Relaxed structures: R-3m SrSn2As2(0001) on P42/mnm MoO2(101)

7 cells of SrSn2As2(0001) on 4 of MoO2(101), with [5-4-10] along [10-1]; the film is strained by +1.4% and +0.2% in the plane and −0.8% along its normal. The learned potential PET-MAD placed the film on the substrate, for up to three pairs of terminations. DFT then relaxed up to 6 Å on each side of the interface, with the rest of the substrate held and the rest of the film rigid, and the same atoms of each slab alone.

The interface (28 As, 40 Mo, 80 O, 28 Sn and 14 Sr atoms), relaxed in r2SCAN+rVV10:
190
Lattice="0 11.2157 0 -9.8239 -5.6079 0 0 0 43.2" pbc="T T F"
O -8.702 -4.188 7.416
O -8.486 -1.38 7.418
O -3.574 -1.38 7.418
O -8.702 1.42 7.416
O -3.791 1.42 7.416
O -8.486 4.228 7.418
O -3.574 4.228 7.418
O -3.791 7.028 7.416
Mo -7.523 -2.96 8.155
Mo -9.663 -0.155 8.155
Mo -4.751 -0.155 8.155
Mo -7.523 2.648 8.155
Mo -2.611 2.648 8.155
Mo -9.663 5.453 8.155
Mo -4.751 5.453 8.155
Mo -2.611 8.256 8.155
O -6.011 -1.676 8.614
O -6.268 1.129 8.615
O -1.356 1.129 8.615
O -6.011 3.932 8.614
O -1.099 3.932 8.614
O -6.268 6.737 8.615
O -1.356 6.737 8.615
O -1.099 9.54 8.614
O -8.448 -2.546 9.765
O -8.743 0.258 9.768
O -3.831 0.258 9.768
O -8.448 3.062 9.765
O -3.536 3.062 9.765
O -8.743 5.865 9.768
O -3.831 5.866 9.768
O -3.536 8.67 9.765
Mo -7.304 -4.114 10.328
Mo -4.974 -1.311 10.325
Mo -7.304 1.494 10.328
Mo -2.392 1.494 10.328
Mo -4.974 4.297 10.325
Mo -0.062 4.297 10.325
Mo -2.392 7.102 10.328
Mo -0.062 9.905 10.325
O -5.9 -2.975 11.086
O -6.377 -0.17 11.086
O -1.465 -0.17 11.086
O -5.9 2.633 11.086
O -0.988 2.633 11.086
O -6.377 5.438 11.086
O -1.465 5.438 11.086
O -0.988 8.241 11.086
O -8.349 -4.14 12.115
O -8.839 -1.339 12.116
O -3.927 -1.339 12.116
O -8.349 1.468 12.115
O -3.437 1.468 12.115
O -8.839 4.268 12.116
O -3.927 4.268 12.116
O -3.437 7.076 12.115
Mo -7.368 -0.193 12.86
Mo -2.456 -0.193 12.86
Mo -4.912 2.611 12.86
Mo 0 2.611 12.86
Mo -7.368 5.415 12.86
Mo -2.456 5.415 12.86
Mo -4.912 8.219 12.86
Mo 0 8.219 12.86
O -6.309 -1.78 13.412
O -5.968 1.026 13.423
O -1.054 1.026 13.416
O -6.312 3.829 13.421
O -1.406 3.825 13.423
O -5.972 6.633 13.413
O -1.059 6.633 13.425
O -1.392 9.438 13.41
O -8.777 -2.549 14.499
O -8.411 0.251 14.496
O -3.5 0.252 14.492
O -8.77 3.051 14.494
O -3.871 3.056 14.502
O -8.418 5.857 14.5
O -3.513 5.862 14.502
O -3.856 8.655 14.489
Mo -2.419 -1.318 15.043
Mo -7.334 -1.331 15.052
Mo -9.818 1.466 15.059
Mo -4.926 1.471 15.072
Mo -0.026 1.478 15.07
Mo -7.354 4.278 15.072
Mo -2.459 4.274 15.073
Mo -4.945 7.085 15.056
O -6.433 -3.046 15.762
O -5.843 -0.237 15.77
O -0.948 -0.227 15.766
O -6.417 2.574 15.777
O -1.51 2.571 15.762
O -5.867 5.377 15.753
O -0.945 5.364 15.751
O -1.502 8.186 15.788
O -8.339 -1.276 16.848
O -3.428 -1.323 16.804
O -8.859 -4.087 16.866
O -8.811 1.495 16.892
O -3.888 1.503 16.865
O -8.369 4.294 16.875
O -3.474 4.333 16.895
O -3.978 7.142 16.894
Mo -0.043 5.265 17.531
Mo -2.422 8.072 17.527
Mo -7.36 -3.094 17.587
Mo -4.905 -0.395 17.602
Mo -7.252 2.41 17.632
Mo -2.383 2.46 17.622
Mo -5.024 5.298 17.612
Mo -0.059 10.844 17.642
O -1.428 6.558 17.924
O -6.016 -1.828 18.01
O -6.152 0.948 18.029
O -1.314 0.98 18.044
O -6.028 3.788 18.034
O -1.075 3.802 17.996
O -6.351 6.608 17.998
O -1.175 9.401 18.053
Sn -3.835 -1.139 20.248
Sn -8.089 -2.258 20.317
Sn -0.685 6.682 20.266
Sn -2.587 2.629 20.431
Sn -9.298 5.083 20.429
Sn -4.982 5.814 20.411
Sn -6.945 2.005 20.504
As -6.296 -0.513 21.586
As -3.285 7.631 21.555
As -1.921 0.265 21.683
As -0.605 4.161 21.688
As -7.387 6.631 21.679
As -4.844 3.423 21.816
As -9.021 2.849 22.024
Sr -5.673 -2.897 23.645
Sr -8.54 0.268 23.694
Sr -4.307 1.042 23.69
Sr -0.045 1.843 23.681
Sr -2.886 5.098 23.656
Sr -7.067 4.314 23.804
Sr -1.539 9.119 23.761
As -8.034 -2.13 25.662
As -3.823 -1.328 25.662
As -6.63 1.876 25.662
As -2.42 2.677 25.662
As -9.437 5.081 25.662
As -5.227 5.882 25.662
As -1.016 6.683 25.662
Sn -6.163 -0.524 27.005
Sn -1.953 0.277 27.005
Sn -8.97 2.68 27.005
Sn -4.759 3.481 27.005
Sn -0.549 4.282 27.005
Sn -7.566 6.686 27.005
Sn -3.356 7.487 27.005
Sn -5.69 -2.936 29.226
Sn -8.496 0.269 29.226
Sn -4.286 1.07 29.226
Sn -0.076 1.871 29.226
Sn -7.093 4.275 29.226
Sn -2.883 5.076 29.226
Sn -1.479 9.081 29.226
As -8.03 -2.134 30.569
As -3.819 -1.332 30.569
As -6.626 1.872 30.569
As -2.416 2.673 30.569
As -9.433 5.077 30.569
As -5.223 5.878 30.569
As -1.012 6.679 30.569
Sr -6.157 -0.539 32.527
Sr -1.947 0.262 32.527
Sr -8.964 2.666 32.527
Sr -4.753 3.467 32.527
Sr -0.543 4.268 32.527
Sr -7.56 6.671 32.527
Sr -3.35 7.472 32.527
As -5.686 -2.947 34.443
As -8.493 0.257 34.443
As -4.283 1.058 34.443
As -0.073 1.86 34.443
As -7.09 4.263 34.443
As -2.88 5.064 34.443
As -1.476 9.07 34.443
Sn -8.024 -2.147 35.816
Sn -3.814 -1.346 35.816
Sn -6.621 1.859 35.816
Sn -2.41 2.66 35.816
Sn -9.428 5.063 35.816
Sn -5.217 5.864 35.816
Sn -1.007 6.665 35.816

The strained slab of R-3m SrSn2As2(0001) alone (28 As, 28 Sn and 14 Sr atoms), relaxed in r2SCAN+rVV10:
70
Lattice="0 11.2157 0 -9.8239 -5.6079 0 0 0 28.8" pbc="T T F"
Sn -7.97 -2.135 6.647
Sn -3.76 -1.334 6.647
Sn -6.567 1.87 6.647
Sn -2.357 2.671 6.647
Sn -9.374 5.075 6.647
Sn -5.163 5.876 6.647
Sn -0.953 6.677 6.647
As -6.096 -0.535 8.032
As -1.886 0.266 8.032
As -8.903 2.669 8.032
As -4.693 3.47 8.032
As -0.483 4.271 8.032
As -7.5 6.675 8.032
As -3.289 7.476 8.032
Sr -5.625 -2.947 9.981
Sr -8.432 0.258 9.981
Sr -4.222 1.059 9.981
Sr -0.011 1.86 9.981
Sr -7.029 4.263 9.981
Sr -2.818 5.064 9.981
Sr -1.415 9.07 9.981
As -7.961 -2.153 11.946
As -3.751 -1.352 11.946
As -6.558 1.852 11.946
As -2.348 2.654 11.946
As -9.365 5.057 11.946
As -5.155 5.858 11.946
As -0.944 6.659 11.946
Sn -6.091 -0.548 13.29
Sn -1.881 0.253 13.29
Sn -8.898 2.657 13.29
Sn -4.687 3.458 13.29
Sn -0.477 4.259 13.29
Sn -7.494 6.662 13.29
Sn -3.284 7.463 13.29
Sn -5.618 -2.959 15.511
Sn -8.425 0.245 15.511
Sn -4.214 1.046 15.511
Sn -0.004 1.847 15.511
Sn -7.021 4.251 15.511
Sn -2.811 5.052 15.511
Sn -1.407 9.058 15.511
As -7.958 -2.157 16.854
As -3.747 -1.356 16.854
As -6.554 1.848 16.854
As -2.344 2.649 16.854
As -9.361 5.053 16.854
As -5.151 5.854 16.854
As -0.941 6.655 16.854
Sr -6.085 -0.563 18.811
Sr -1.875 0.238 18.811
Sr -8.892 2.642 18.811
Sr -4.681 3.443 18.811
Sr -0.471 4.244 18.811
Sr -7.488 6.647 18.811
Sr -3.278 7.449 18.811
As -5.614 -2.971 20.727
As -8.421 0.234 20.727
As -4.211 1.035 20.727
As -0.001 1.836 20.727
As -7.018 4.239 20.727
As -2.808 5.04 20.727
As -1.404 9.046 20.727
Sn -7.952 -2.171 22.101
Sn -3.742 -1.37 22.101
Sn -6.549 1.835 22.101
Sn -2.338 2.636 22.101
Sn -9.355 5.039 22.101
Sn -5.145 5.841 22.101
Sn -0.935 6.642 22.101
